Relaxed surfaces of InN3Y3 (P4/mmm)

Miller indices refer to the conventional cell with roughly a = 3.5 Å, c = 10.1 Å. A slab's termination, or an adsorbate's site, needn't be the most stable one. Unless it was free, the lattice is the bulk crystal's, which may come from another functional.

A (001) slab (2 In, 6 N and 6 Y atoms), relaxed in r2SCAN with the first 7 atoms held:
14
Lattice="3.4261 0 0 0 3.4261 0 0 0 32.3575" pbc="T T F"
N 0 0 12.453
Y 1.713 1.713 12.551
In 0 0 14.97
Y 1.713 1.713 17.388
N 0 0 17.486
Y 0 0 19.839
N 1.713 1.713 19.839
N 0 0 7.735
Y 1.713 1.713 7.697
Y 0 0 10.095
N 1.713 1.713 10.098
N 0 0 22.226
Y 1.713 1.713 22.256
In 0 0 24.667
